Relaxed structures from a DFT study of tricarbonyl(1,3-cyclohexadiene)ruthenium adsorbed on α-cristobalite SiO2(101) with 2.4 OSiMe3 and 2.4 OH per nm²

They can include metastable forms and reference structures, such as a clean host or a free molecule. Learned potentials proposed many of the starting structures, and made any amorphous part.

A slab (C21H56O67RuSi36), relaxed in r2SCAN+rVV10 with the first 40 atoms held:
181
Lattice="12.8567 0 0 -2.0524 12.6918 0 0 0 33" pbc="T T F"
H 7.08 2.814 5
H 3.353 5.987 5
H -0.375 9.16 5
H 8.755 12.333 5
H 1.73 0.184 5.474
H 10.859 3.357 5.474
H 7.132 6.53 5.474
H 3.405 9.703 5.474
O 5.86 1.102 6.332
O 2.133 4.275 6.332
O 11.262 7.448 6.332
O 7.535 10.621 6.332
Si 6.589 2.542 6.355
Si 2.862 5.715 6.355
Si -0.866 8.888 6.355
Si 8.264 12.061 6.355
Si 2.254 0.294 6.843
O 9.267 0.518 6.773
Si 11.383 3.467 6.843
O 5.539 3.691 6.773
Si 7.656 6.64 6.843
O 1.812 6.864 6.773
Si 3.929 9.813 6.843
O 10.941 10.037 6.773
O 0 2.816 6.898
O 9.129 5.989 6.898
O 5.402 9.162 6.898
O 1.675 12.335 6.898
Si 5.232 0.017 7.345
O 2.383 1.84 7.29
Si 1.505 3.19 7.345
O 11.512 5.013 7.29
Si 10.634 6.363 7.345
O 7.785 8.186 7.29
Si 6.907 9.536 7.345
O 4.058 11.358 7.29
O 7.806 2.577 7.414
O 4.078 5.75 7.414
O 0.351 8.923 7.414
O 9.48 12.096 7.414
Si 9.104 1.722 7.837
Si 5.377 4.892 7.846
Si 1.649 8.07 7.835
O 10.41 2.671 7.866
O 6.682 5.844 7.866
O 2.958 9.015 7.865
Si 10.778 11.235 7.854
O -0.774 12.19 7.865
O 5.285 0.637 8.835
O 10.676 6.994 8.831
O 6.959 10.15 8.844
O 1.5 3.788 8.86
O 8.885 1.123 9.315
O 5.177 4.295 9.331
O 1.424 7.488 9.317
O 10.587 10.64 9.345
O 9.637 5.051 10.238
O 5.899 8.202 10.226
O 2.098 11.407 10.205
Si 4.831 0.178 10.313
O 0.473 1.893 10.349
Si 10.261 6.542 10.323
Si 6.519 9.69 10.328
Si 1.118 3.373 10.38
O 3.642 6.942 10.635
O 11.084 0.572 10.687
O 7.381 3.775 10.708
Si 9.582 1.149 10.767
Si 5.868 4.322 10.792
Si 2.149 7.534 10.754
O -0.116 10.087 10.794
Si -1.623 10.665 10.83
O 3.731 1.211 10.881
O 9.141 7.551 10.903
O 5.388 10.695 10.898
O 0.033 4.384 11.034
Si 5.109 7.225 11.248
O 6.095 0.198 11.313
Si 12.539 0.874 11.33
O 2.43 3.432 11.322
Si 8.871 4.061 11.269
O 11.546 6.607 11.291
Si 1.389 10.425 11.286
O 9.658 2.653 11.365
O 5.906 5.829 11.389
O 2.221 9.038 11.354
O 7.762 9.735 11.352
O -1.552 12.176 11.41
O 8.704 0.21 11.733
O 1.301 6.603 11.746
Si 3.651 2.51 11.842
O 5.018 3.37 11.773
O 10.337 9.745 11.807
Si 5.302 12.017 11.828
Si -0.069 5.76 11.883
Si 9 8.838 11.88
O 5.037 7.854 12.741
O 12.443 1.437 12.848
O 8.879 4.677 12.768
O 1.448 11.074 12.772
H 8.508 5.553 12.904
H 4.664 8.734 12.855
H 1.088 11.958 12.9
H 11.954 2.247 13.022
O 3.42 2 13.348
H 0.07 8.616 13.275
O 8.742 8.313 13.37
O 5.125 11.588 13.368
O -0.269 5.514 13.462
H 7.771 2.016 13.666
H 6.06 1.655 13.913
H 11.291 8.321 13.854
C -0.514 8.292 14.138
H 4.108 4.938 14.204
H 2.456 6.905 14.204
H 9.916 0.028 14.277
H 1.073 3.769 14.323
C 7.052 1.574 14.362
H 6.347 9.716 14.475
H 5.404 3.871 14.744
H 7.22 5.883 14.693
Si 0.039 6.607 14.694
Si 5.444 12.494 14.735
Si 3.251 2.687 14.857
C 4.373 4.174 14.939
Si 8.216 8.133 14.931
H -0.355 9.035 14.924
H 0.862 2.178 15.042
C 1.456 3.094 15.09
H 8.924 5.716 15.146
C 1.856 6.693 15.091
H 5.754 8.177 15.086
C 7.26 12.411 15.135
O 10.61 2.946 15.166
C 6.548 8.918 15.188
H 7.064 2.184 15.268
C 8.025 6.316 15.297
H 7.587 11.42 15.448
H 2.23 5.776 15.544
H 2.023 7.507 15.803
H 9.669 9.959 15.761
H 3.361 11.691 15.779
H 4.344 4.641 15.927
H 9.524 0.415 15.95
H 3.222 0.474 15.957
H 10.891 5.952 15.994
H 4.813 1.23 16.123
C 3.741 1.421 16.124
H 1.287 3.562 16.064
H 10.406 8.393 16.095
C 9.459 8.931 16.067
C 4.405 11.756 16.089
C -0.894 6.006 16.184
H 6.496 9.34 16.195
C 10.248 2.975 16.252
H 7.722 6.207 16.342
H 4.743 10.746 16.325
H -0.558 5.008 16.474
H 11.561 0.181 17.021
H -0.741 6.674 17.036
H 4.448 12.354 17.003
H 3.473 1.774 17.124
H 9.062 8.955 17.085
H 0.148 1.948 17.333
O 6.725 2.582 17.856
C 7.858 2.746 17.936
C 11.587 0.476 18.072
Ru 9.747 2.977 18.104
H 9.422 0.097 18.289
C 12.549 1.655 18.28
C 9.571 4.862 18.362
C 10.188 0.83 18.528
O 9.484 5.989 18.555
H 9.878 12.287 18.628
H 0.518 1.367 18.942
C 11.832 2.846 18.879
H -0.447 3.766 18.921
C 10.008 1.552 19.753
C 10.894 2.639 19.941
H 9.19 1.365 20.438
H 10.78 3.32 20.777

A slab (C21H56O67RuSi36), relaxed in r2SCAN+rVV10 with the first 40 atoms held:
181
Lattice="12.8567 0 0 -2.0524 12.6918 0 0 0 33" pbc="T T F"
H 7.08 2.814 5
H 3.353 5.987 5
H -0.375 9.16 5
H 8.755 12.333 5
H 1.73 0.184 5.474
H 10.859 3.357 5.474
H 7.132 6.53 5.474
H 3.405 9.703 5.474
O 5.86 1.102 6.332
O 2.133 4.275 6.332
O 11.262 7.448 6.332
O 7.535 10.621 6.332
Si 6.589 2.542 6.355
Si 2.862 5.715 6.355
Si -0.866 8.888 6.355
Si 8.264 12.061 6.355
Si 2.254 0.294 6.843
O 9.267 0.518 6.773
Si 11.383 3.467 6.843
O 5.539 3.691 6.773
Si 7.656 6.64 6.843
O 1.812 6.864 6.773
Si 3.929 9.813 6.843
O 10.941 10.037 6.773
O 0 2.816 6.898
O 9.129 5.989 6.898
O 5.402 9.162 6.898
O 1.675 12.335 6.898
Si 5.232 0.017 7.345
O 2.383 1.84 7.29
Si 1.505 3.19 7.345
O 11.512 5.013 7.29
Si 10.634 6.363 7.345
O 7.785 8.186 7.29
Si 6.907 9.536 7.345
O 4.058 11.358 7.29
O 7.806 2.577 7.414
O 4.078 5.75 7.414
O 0.351 8.923 7.414
O 9.48 12.096 7.414
Si 9.104 1.722 7.839
Si 5.376 4.892 7.844
Si 1.648 8.07 7.834
O 10.411 2.671 7.866
O 6.682 5.843 7.866
O 2.958 9.015 7.865
Si 10.778 11.235 7.854
O -0.774 12.19 7.865
O 5.288 0.637 8.835
O 10.684 6.99 8.832
O 6.958 10.15 8.844
O 1.498 3.787 8.862
O 8.89 1.127 9.319
O 5.166 4.296 9.327
O 1.42 7.486 9.315
O 10.587 10.638 9.344
O 9.665 5.036 10.241
O 5.919 8.188 10.224
O 2.115 11.391 10.195
Si 4.84 0.166 10.311
Si 10.28 6.53 10.324
Si 6.529 9.68 10.327
O 0.491 1.883 10.35
Si 1.132 3.365 10.385
O 3.651 6.942 10.61
O 11.09 0.587 10.692
O 7.389 3.782 10.666
Si 2.156 7.526 10.746
Si 9.584 1.149 10.773
Si 5.873 4.316 10.779
O -0.108 10.088 10.784
Si -1.618 10.659 10.827
O 3.736 1.189 10.888
O 9.154 7.532 10.903
O 5.396 10.675 10.909
O 0.05 4.365 11.062
Si 5.112 7.217 11.239
O 6.107 0.185 11.309
Si 12.55 0.872 11.333
O 2.453 3.421 11.316
Si 8.867 4.062 11.262
O 11.568 6.597 11.288
O 7.78 9.726 11.342
Si 1.398 10.417 11.278
O 9.639 2.648 11.388
O 5.902 5.817 11.391
O 2.225 9.028 11.352
O -1.554 12.167 11.412
O 8.714 0.194 11.731
O 1.324 6.585 11.741
Si 3.671 2.495 11.839
O 5.044 3.345 11.759
O 10.351 9.729 11.802
Si 5.31 12.004 11.829
Si -0.051 5.752 11.896
Si 9.013 8.825 11.873
O 5.026 7.85 12.73
O 8.829 4.695 12.753
H 4.639 8.725 12.837
O 1.46 11.07 12.762
O 12.463 1.437 12.851
H 8.472 5.583 12.857
H 1.083 11.946 12.896
H 11.991 2.257 13.023
H 0.093 8.621 13.232
O 3.452 1.996 13.351
O 8.743 8.293 13.358
O 5.129 11.584 13.371
O -0.252 5.534 13.479
H 7.873 2.017 13.748
H 11.324 8.344 13.841
H 6.154 1.656 13.931
C -0.478 8.319 14.112
H 4.138 4.95 14.153
H 2.493 6.906 14.162
H 7.905 12.616 14.211
H 1.111 3.763 14.342
C 7.132 1.559 14.409
H 6.329 9.628 14.539
H 5.454 3.9 14.673
Si 0.078 6.644 14.693
Si 5.498 12.462 14.741
Si 3.307 2.705 14.852
O 10.886 3.122 14.873
C 4.425 4.198 14.891
H 7.398 5.833 14.917
Si 8.288 8.143 14.943
H -0.307 9.081 14.877
H 0.941 2.167 15.069
C 1.514 3.097 15.107
H 9.154 5.782 15.089
C 1.901 6.718 15.06
H 5.825 8.026 15.057
C 7.321 12.321 15.087
C 6.57 8.806 15.215
H 7.111 2.153 15.327
C 8.256 6.33 15.379
H 7.622 11.313 15.372
H 2.267 5.802 15.524
H 9.731 10.058 15.59
H 2.089 7.54 15.757
H 3.42 11.7 15.827
H 9.658 0.299 15.902
C 11.03 2.741 15.945
H 4.413 4.679 15.873
H 3.289 0.515 15.994
C 9.512 9.07 16
H 4.889 1.257 16.113
C 3.82 1.461 16.133
H 1.348 3.56 16.083
H 10.963 6.035 16.101
H 10.459 8.538 16.094
C 4.473 11.729 16.109
C -0.813 6.088 16.228
H 6.476 9.17 16.241
H 4.788 10.705 16.316
H -0.463 5.1 16.529
H 8.135 6.231 16.462
O 10.839 12.398 16.831
H 9.108 9.21 17.006
H 4.556 12.303 17.036
H 3.568 1.833 17.13
H -0.6 6.776 17.051
C 12.248 0.595 17.161
H 8.335 1.981 17.306
Ru 11.191 2.084 17.739
H 9.252 4.211 17.994
C 9.031 2.08 18.131
C -0.242 3.161 18.402
H 7.32 12.632 18.411
C 9.555 3.34 18.569
C 9.61 0.944 18.744
O 0.58 3.808 18.872
C 10.628 1.234 19.712
C 9.777 3.578 20.047
H 11.198 0.385 20.078
H 10.419 4.452 20.175
H 8.819 3.829 20.518
C 10.4 2.344 20.718
H 11.35 2.6 21.19
H 9.75 1.972 21.518

A slab (C21H56O67RuSi36), relaxed in r2SCAN+rVV10 with the first 40 atoms held:
181
Lattice="12.8567 0 0 -2.0524 12.6918 0 0 0 33" pbc="T T F"
H 7.08 2.814 5
H 3.353 5.987 5
H -0.375 9.16 5
H 8.755 12.333 5
H 1.73 0.184 5.474
H 10.859 3.357 5.474
H 7.132 6.53 5.474
H 3.405 9.703 5.474
O 5.86 1.102 6.332
O 2.133 4.275 6.332
O 11.262 7.448 6.332
O 7.535 10.621 6.332
Si 6.589 2.542 6.355
Si 2.862 5.715 6.355
Si -0.866 8.888 6.355
Si 8.264 12.061 6.355
Si 2.254 0.294 6.843
O 9.267 0.518 6.773
Si 11.383 3.467 6.843
O 5.539 3.691 6.773
Si 7.656 6.64 6.843
O 1.812 6.864 6.773
Si 3.929 9.813 6.843
O 10.941 10.037 6.773
O 0 2.816 6.898
O 9.129 5.989 6.898
O 5.402 9.162 6.898
O 1.675 12.335 6.898
Si 5.232 0.017 7.345
O 2.383 1.84 7.29
Si 1.505 3.19 7.345
O 11.512 5.013 7.29
Si 10.634 6.363 7.345
O 7.785 8.186 7.29
Si 6.907 9.536 7.345
O 4.058 11.358 7.29
O 7.806 2.577 7.414
O 4.078 5.75 7.414
O 0.351 8.923 7.414
O 9.48 12.096 7.414
Si 9.104 1.723 7.833
Si 5.377 4.892 7.846
Si 1.649 8.068 7.84
O 10.411 2.672 7.866
O 6.681 5.845 7.866
O 2.957 9.016 7.866
Si 10.778 11.234 7.854
O -0.774 12.189 7.865
O 5.269 0.624 8.841
O 1.529 3.802 8.849
O 10.675 7.007 8.826
O 6.927 10.155 8.845
O 8.886 1.123 9.308
O 5.184 4.297 9.333
O 1.434 7.481 9.324
O 10.584 10.639 9.344
O 9.614 5.067 10.203
Si 4.834 0.187 10.333
O 0.505 1.882 10.298
Si 10.25 6.551 10.314
O 5.866 8.23 10.257
Si 6.5 9.715 10.34
O 2.116 11.406 10.271
Si 1.133 3.369 10.356
O 11.107 0.58 10.647
Si 9.61 1.163 10.745
O 7.383 3.77 10.729
O 3.634 6.926 10.681
Si 5.871 4.327 10.795
Si 2.139 7.52 10.774
O -0.117 10.086 10.79
Si -1.624 10.666 10.829
O 3.733 1.224 10.891
O 9.139 7.561 10.905
O 0.024 4.373 10.975
O 5.396 10.724 10.956
Si 8.884 4.068 11.25
O 6.118 0.243 11.307
Si 12.561 0.883 11.293
O 9.695 2.673 11.325
O 2.422 3.438 11.326
O 11.536 6.593 11.283
Si 5.106 7.226 11.274
O 7.769 9.757 11.332
Si 1.379 10.41 11.319
O 5.924 5.838 11.384
O 2.214 9.024 11.371
O -1.547 12.179 11.403
O 8.738 0.241 11.727
O 5.01 3.388 11.777
O 1.278 6.591 11.762
O 10.338 9.748 11.81
Si 5.321 12.076 11.849
Si 3.647 2.52 11.853
Si -0.083 5.727 11.856
Si 8.993 8.854 11.874
O 8.934 4.686 12.748
O 12.456 1.497 12.79
O 5.059 7.833 12.78
O 1.398 11.016 12.823
H 12.079 2.376 12.893
H 8.454 5.503 12.915
H 4.668 8.704 12.906
H 0.842 11.777 13.017
O 3.411 2.03 13.364
O -0.307 5.381 13.411
O 8.71 8.345 13.366
H -0.113 8.451 13.411
O 5.151 11.733 13.41
H 7.753 2.181 13.569
H 11.063 8.088 13.794
H 6.064 1.813 13.923
H 3.801 5.054 14.021
H 9.95 0.402 14.189
H 6.76 6.07 14.222
C -0.782 8.082 14.193
C 7.08 1.757 14.319
H 6.383 9.888 14.293
H 0.936 3.619 14.399
H 5.221 4.153 14.552
H 2.182 6.895 14.573
O -1.196 11.821 14.579
Si 7.575 0.006 14.727
Si -0.232 6.391 14.74
Si 3.221 2.769 14.845
C 4.176 4.369 14.786
Si 8.025 8.101 14.854
H 8.287 5.596 15.007
C 7.478 6.328 15.006
H -0.748 8.814 15.003
C 7.36 12.682 15.047
H 0.907 1.997 15.087
C 1.4 2.971 15.143
C 6.545 9.196 15.119
H 7.139 2.402 15.2
H 5.638 8.598 15.23
H 7.757 11.687 15.248
C 1.512 6.555 15.367
H 4.15 4.897 15.742
H 10.51 5.496 15.666
C -1.281 11.756 15.72
H 1.91 5.627 15.774
H 9.641 0.619 15.912
H 3.482 11.947 15.864
C 11.54 5.581 16.017
H 6.943 6.219 15.955
H 9.691 9.518 15.999
H 6.677 9.785 16.028
H 5.002 1.544 16.065
H 1.211 3.39 16.134
C 4.536 11.999 16.143
H 3.46 0.68 16.154
C 3.925 1.668 16.164
H 11.906 4.569 16.209
H 1.543 7.306 16.162
H 10.136 7.819 16.157
C 9.296 8.511 16.151
H 4.864 10.99 16.393
H 1.428 11.009 16.739
H 11.537 6.119 16.968
H -0.117 9.052 16.982
H 4.619 12.616 17.04
H 3.727 2.11 17.144
H 8.825 8.487 17.138
Ru -1.254 11.64 17.634
C -0.037 9.813 17.747
C 0.854 10.935 17.658
C 9.701 11.621 17.855
C 1.094 0.781 18.06
O 8.572 11.58 18.05
O 1.295 1.853 18.414
H 1.964 12.422 18.711
C -0.924 9.84 18.847
H 11.139 9.108 18.947
C 1.557 11.427 18.903
H 2.417 10.779 19.11
C -0.788 10.978 19.706
C 0.596 11.451 20.102
H -1.558 11.107 20.46
H 0.523 12.457 20.519
H 0.971 10.811 20.91

A slab (C21H56O67RuSi36), relaxed in r2SCAN+rVV10 with the first 40 atoms held:
181
Lattice="12.8567 0 0 -2.0524 12.6918 0 0 0 33" pbc="T T F"
H 7.08 2.814 5
H 3.353 5.987 5
H -0.375 9.16 5
H 8.755 12.333 5
H 1.73 0.184 5.474
H 10.859 3.357 5.474
H 7.132 6.53 5.474
H 3.405 9.703 5.474
O 5.86 1.102 6.332
O 2.133 4.275 6.332
O 11.262 7.448 6.332
O 7.535 10.621 6.332
Si 6.589 2.542 6.355
Si 2.862 5.715 6.355
Si -0.866 8.888 6.355
Si 8.264 12.061 6.355
Si 2.254 0.294 6.843
O 9.267 0.518 6.773
Si 11.383 3.467 6.843
O 5.539 3.691 6.773
Si 7.656 6.64 6.843
O 1.812 6.864 6.773
Si 3.929 9.813 6.843
O 10.941 10.037 6.773
O 0 2.816 6.898
O 9.129 5.989 6.898
O 5.402 9.162 6.898
O 1.675 12.335 6.898
Si 5.232 0.017 7.345
O 2.383 1.84 7.29
Si 1.505 3.19 7.345
O 11.512 5.013 7.29
Si 10.634 6.363 7.345
O 7.785 8.186 7.29
Si 6.907 9.536 7.345
O 4.058 11.358 7.29
O 7.806 2.577 7.414
O 4.078 5.75 7.414
O 0.351 8.923 7.414
O 9.48 12.096 7.414
Si 9.105 1.722 7.835
Si 5.377 4.893 7.844
Si 1.649 8.069 7.838
O 10.41 2.672 7.866
O 6.682 5.845 7.866
O 2.957 9.016 7.865
Si 10.778 11.235 7.854
O -0.774 12.19 7.865
O 5.272 0.622 8.843
O 10.678 7.006 8.826
O 6.931 10.159 8.842
O 1.521 3.8 8.852
O 8.892 1.122 9.312
O 5.181 4.294 9.328
O 1.432 7.482 9.322
O 10.588 10.639 9.345
O 9.657 5.046 10.209
O 5.908 8.207 10.245
Si 4.856 0.166 10.335
O 0.534 1.863 10.305
Si 10.279 6.536 10.316
Si 6.524 9.698 10.335
O 2.148 11.381 10.262
Si 1.154 3.353 10.364
O 11.122 0.586 10.642
O 3.656 6.934 10.638
Si 9.619 1.152 10.749
O 7.402 3.777 10.687
Si 5.886 4.316 10.782
Si 2.157 7.51 10.761
O -0.102 10.088 10.773
Si -1.612 10.658 10.826
O 3.751 1.185 10.919
O 9.164 7.531 10.925
O 0.048 4.337 11.023
O 5.412 10.69 10.965
Si 8.893 4.06 11.245
O 6.147 0.22 11.3
Si 12.575 0.875 11.297
O 9.686 2.657 11.345
O 2.461 3.421 11.309
O 11.579 6.581 11.264
Si 5.122 7.216 11.256
O 7.801 9.746 11.313
Si 1.393 10.399 11.311
O 5.923 5.82 11.387
O 2.215 9.006 11.38
O -1.543 12.165 11.415
O 8.764 0.207 11.726
O 1.323 6.554 11.747
O 5.05 3.352 11.76
O 10.362 9.727 11.804
Si 5.344 12.046 11.85
Si 3.677 2.501 11.853
Si -0.053 5.716 11.866
Si 9.014 8.839 11.873
O 8.909 4.683 12.741
O 12.469 1.488 12.795
O 5.051 7.831 12.756
O 1.408 11.017 12.811
H 12.089 2.366 12.897
H 8.467 5.525 12.885
H 4.681 8.713 12.868
H 0.869 11.796 12.987
H -0.093 8.45 13.213
O 3.446 2.044 13.375
O -0.282 5.431 13.434
O 8.709 8.344 13.363
O 5.168 11.696 13.409
H 7.848 2.112 13.598
H 11.123 8.191 13.792
H 6.133 1.814 13.888
H 3.857 5.096 13.942
C -0.687 8.172 14.088
H 9.971 0.124 14.316
C 7.13 1.718 14.322
H 0.997 3.687 14.374
H 6.926 6.014 14.45
H 6.374 9.868 14.397
H 5.28 4.193 14.464
H 2.28 6.989 14.463
C 4.242 4.425 14.715
Si -0.14 6.506 14.708
O -1.16 11.857 14.707
Si 5.492 12.642 14.749
Si 3.276 2.834 14.832
H -0.537 8.964 14.824
Si 8.099 8.138 14.89
H 0.959 2.084 15.104
C 1.459 3.055 15.133
H 8.556 5.659 15.058
C 7.707 6.336 15.146
H 5.66 8.425 15.112
C 6.522 9.092 15.149
H 7.183 2.364 15.203
C 7.304 12.567 15.186
C 1.624 6.671 15.277
H 7.623 11.593 15.559
H 4.241 4.975 15.658
H 2.022 5.749 15.696
H 10.626 5.726 15.794
C -1.047 11.804 15.846
H 3.367 11.971 15.774
H 9.662 9.772 15.879
H 9.576 0.615 15.961
H 5.073 1.67 16.088
H 1.272 3.502 16.112
C 11.675 5.802 16.079
H 1.67 7.439 16.056
H 10.287 8.136 16.078
C 9.38 8.738 16.097
H 6.541 9.573 16.13
C 4.41 11.947 16.094
H 3.549 0.776 16.185
C 3.993 1.774 16.18
H 7.293 6.213 16.152
H 12.025 4.796 16.324
H 4.676 10.908 16.299
H 1.604 10.422 16.653
H -0.398 8.927 16.873
H 11.738 6.405 16.989
H 4.495 12.512 17.025
H 3.78 2.232 17.15
H 8.977 8.712 17.112
C 1.011 10.393 17.56
C -0.121 9.532 17.729
Ru -0.78 11.66 17.744
C 1.216 0.851 18.054
O 1.188 1.963 18.33
C 10.298 11.286 18.319
H 1.968 12.097 18.531
C 1.21 11.326 18.604
O 9.254 11.027 18.717
H 11.444 8.516 19.091
C -0.388 8.895 19.075
H 0.265 8.022 19.194
C 0.245 11.254 19.667
C -0.16 9.9 20.213
H 0.281 12.055 20.398
H -1.064 10.013 20.815
H 0.62 9.54 20.895

A slab (C21H56O67RuSi36), relaxed in r2SCAN+rVV10 with the first 40 atoms held:
181
Lattice="12.8567 0 0 -2.0524 12.6918 0 0 0 33" pbc="T T F"
H 7.08 2.814 5
H 3.353 5.987 5
H -0.375 9.16 5
H 8.755 12.333 5
H 1.73 0.184 5.474
H 10.859 3.357 5.474
H 7.132 6.53 5.474
H 3.405 9.703 5.474
O 5.86 1.102 6.332
O 2.133 4.275 6.332
O 11.262 7.448 6.332
O 7.535 10.621 6.332
Si 6.589 2.542 6.355
Si 2.862 5.715 6.355
Si -0.866 8.888 6.355
Si 8.264 12.061 6.355
Si 2.254 0.294 6.843
O 9.267 0.518 6.773
Si 11.383 3.467 6.843
O 5.539 3.691 6.773
Si 7.656 6.64 6.843
O 1.812 6.864 6.773
Si 3.929 9.813 6.843
O 10.941 10.037 6.773
O 0 2.816 6.898
O 9.129 5.989 6.898
O 5.402 9.162 6.898
O 1.675 12.335 6.898
Si 5.232 0.017 7.345
O 2.383 1.84 7.29
Si 1.505 3.19 7.345
O 11.512 5.013 7.29
Si 10.634 6.363 7.345
O 7.785 8.186 7.29
Si 6.907 9.536 7.345
O 4.058 11.358 7.29
O 7.806 2.577 7.414
O 4.078 5.75 7.414
O 0.351 8.923 7.414
O 9.48 12.096 7.414
Si 9.106 1.721 7.839
Si 5.374 4.892 7.845
Si 1.649 8.07 7.837
O 10.41 2.673 7.866
O 6.681 5.842 7.867
O 2.958 9.017 7.864
Si 10.777 11.233 7.853
O -0.774 12.188 7.866
O 5.273 0.635 8.838
O 1.514 3.81 8.849
O 10.665 6.998 8.831
O 6.97 10.142 8.846
O 8.908 1.115 9.318
O 5.151 4.297 9.326
O 1.433 7.492 9.322
O 10.579 10.627 9.337
O 9.59 5.087 10.243
O 5.886 8.216 10.249
O 2.068 11.411 10.205
Si 4.795 0.184 10.311
O 0.433 1.914 10.267
Si 10.241 6.566 10.328
Si 6.515 9.701 10.33
Si 1.096 3.388 10.357
O 7.351 3.755 10.683
O 3.637 6.946 10.669
O 11.073 0.58 10.773
Si 9.577 1.175 10.784
Si 5.843 4.315 10.785
Si 2.142 7.54 10.768
O -0.131 10.063 10.8
Si -1.628 10.672 10.82
O 3.698 1.218 10.878
O 9.14 7.597 10.908
O 5.388 10.732 10.86
O 0.017 4.41 10.995
O 6.055 0.207 11.323
Si 12.572 0.897 11.305
O 2.387 3.423 11.328
Si 8.83 4.079 11.26
O 11.527 6.621 11.295
Si 5.11 7.223 11.268
Si 1.369 10.421 11.288
O -1.517 12.197 11.347
O 9.643 2.687 11.351
O 5.908 5.823 11.382
O 2.221 9.048 11.361
O 7.74 9.759 11.378
O 8.662 0.259 11.747
Si 3.615 2.512 11.848
O 4.982 3.375 11.77
O 1.282 6.62 11.757
O 10.315 9.799 11.825
Si 5.278 12.038 11.803
Si -0.086 5.767 11.878
Si 8.991 8.871 11.901
O -0.238 1.477 12.809
O 8.782 4.697 12.754
O 5.068 7.832 12.771
O 1.42 11.084 12.772
H 8.334 5.538 12.877
H 4.687 8.706 12.903
H 0.988 11.936 12.898
H 12.093 2.245 13.068
O 5.1 11.554 13.332
O 3.395 2.001 13.356
O -0.287 5.486 13.444
O 8.743 8.352 13.395
H 0.021 8.579 13.434
H 7.935 12.108 13.523
H 5.918 1.636 13.847
H 7.676 1.805 13.832
H 11.206 8.262 13.895
H 3.992 4.95 14.196
C -0.619 8.218 14.244
O 10.897 3.147 14.294
C 6.826 1.449 14.423
H 0.975 3.718 14.375
H 2.336 6.893 14.392
H 6.388 9.764 14.365
H 9.433 12.592 14.372
H 6.958 5.971 14.522
C 8.463 12.117 14.483
H 5.321 3.92 14.721
Si -0.085 6.508 14.75
H 8.6 11.067 14.76
Si 4.991 12.338 14.777
Si 3.192 2.686 14.867
C 4.285 4.197 14.932
Si 8.147 8.109 14.926
H 0.841 2.092 15.043
C 1.391 3.033 15.114
H 8.616 5.63 15.061
H -0.513 8.923 15.072
C 7.766 6.303 15.181
C 1.707 6.615 15.242
H 5.716 8.369 15.204
C 6.563 9.056 15.174
H 6.795 2.056 15.329
C 10.637 2.574 15.264
H 2.792 11.399 15.287
C 9.674 0.073 15.533
O 6.423 12.191 15.615
H 2.088 5.683 15.656
C 3.76 11.418 15.788
H 4.258 4.671 15.916
H 10.719 5.689 15.889
H 4.105 10.386 15.888
H 3.172 0.499 16.022
H 1.822 7.391 16.005
H 9.755 9.688 16.01
H 1.211 3.444 16.111
C 11.776 5.784 16.145
H 6.587 9.62 16.108
H 4.764 1.256 16.183
C 3.693 1.45 16.161
H 7.393 6.19 16.205
H 10.292 8.022 16.183
C 9.413 8.664 16.174
H -0.713 4.784 16.384
Ru 10.22 1.51 16.765
H 3.63 11.833 16.788
H -1 6.396 17.047
C 11.969 0.878 17.085
H 3.402 1.83 17.144
H 8.962 8.624 17.169
O 0.181 0.514 17.317
H 7.403 1.449 17.405
H 8.495 3.751 17.36
C 8.348 1.637 17.901
C 8.949 2.925 17.896
H 10.775 3.94 18.363
H 6.728 12.28 18.358
C 9.139 0.605 18.495
C 10.232 3.01 18.5
C 9.879 0.869 19.787
C 10.51 2.272 19.792
H 10.645 0.103 19.925
H 11.589 2.206 19.945
H 9.183 0.762 20.629
H 10.118 2.859 20.632
